Cd2FeHgTe4 (Pmm2)

Cd2FeHgTe4 was built from Cd2MnHgTe4 (Pmm2; itself a constructed crystal) by replacing Mn by Fe.

Structure relaxed by PBEsol in our DFT code. Relaxed separately: the hybrid HSE06 (our DFT code) and the machine-learned potential MACE-MPA-0.

Computing times, on virtual CPUs of a shared AMD EPYC server
Method | k-points | One run
PBEsol (our DFT code) | 4×4×3 | 2.4 min on 2 CPUs
r2SCAN (our DFT code) | 4×4×3 | 94 s on 4 CPUs
MVS (VASP) | 4×4×3 | not given
HSE06 (our DFT code) | 2×2×2 | 1.7 min on 4 CPUs
MACE-MPA-0 | n/a | under 1 s on 1 CPU
PBEsol+DMFT (w2dynamics) | 8×6×4 | not given
One run is the wall time to compute the 16-atom cell from scratch, at fixed geometry with those k-points, plus any analysis of its bands, orbitals and charges, which differs between methods. Semilocal runs correct the energies, forces and stresses of HSE06 (our DFT code) for a coarse k-mesh, and a single run's time leaves them out. DMFT's k-points and times are for primitive cells, which can have fewer atoms, and one run covers its bands and all the iterations of its loop.

Spin-orbit coupling is left out of the properties listed below, though the crystal holds Hg and Te. The HSE06 k-mesh is coarse, which can put its gap about 0.1 eV off. Bulk Cd2FeHgTe4 was computed with one antiparallel order, which can lower its symmetry. At its relaxed geometry under PBEsol, the parallel order ends about 90 meV per magnetic atom higher, and no other order was tried.

{"space_group": "Pmm2 (No. 25)", "abc_angstrom": [4.476, 8.976, 6.348], "angles": [90, 90, 90], "sites": [["Fe", "1b", 0, 0.5, 0.9914], ["Cd", "2h", 0.5, 0.2607, 0.4977], ["Te", "1c", 0.5, 0, 0.7361], ["Te", "1d", 0.5, 0.5, 0.7862], ["Te", "2g", 0, 0.2706, 0.2318], ["Hg", "1a", 0, 0, 0.0057]]}

At 0 K, PBEsol finds no imaginary vibration at the zone centre, though r2SCAN in our DFT code finds it unstable, with imaginary vibration at the zone centre (down to 158i cm⁻¹).

Property | PBEsol | HSE06 | MACE-MPA-0
Band gap (eV) | 0.00 | 1.49 | n/a
Formation energy (eV/atom) | −0.116 | −0.456 | −0.206
Volume per atom (Å³) | 31.88 | 33.88 | 34.52
Bulk modulus (GPa) | 43 | n/a | 38
Harmonic-mean electron mass (m_e) | n/a | 0.137 | n/a
Harmonic-mean hole mass (m_e) | n/a | 0.27 | n/a

It has no band gap in PBEsol. r2SCAN in our DFT code disagrees on the harmonic-mean hole mass, giving 1.73 m_e. Dynamical mean-field theory (PBEsol+DMFT in w2dynamics; U = 6.6 eV and J = 0.82 eV on Fe d; a static U of 2 eV on Te p) describes the paramagnet at 600 K. Such results depend on U and J, and some true Mott insulators stay metals. The paramagnet is a bad metal, in which d electrons of Fe scatter too strongly to form quasiparticles, so it has no mass enhancement. It has unscreened d moments of up to 3.8 μB.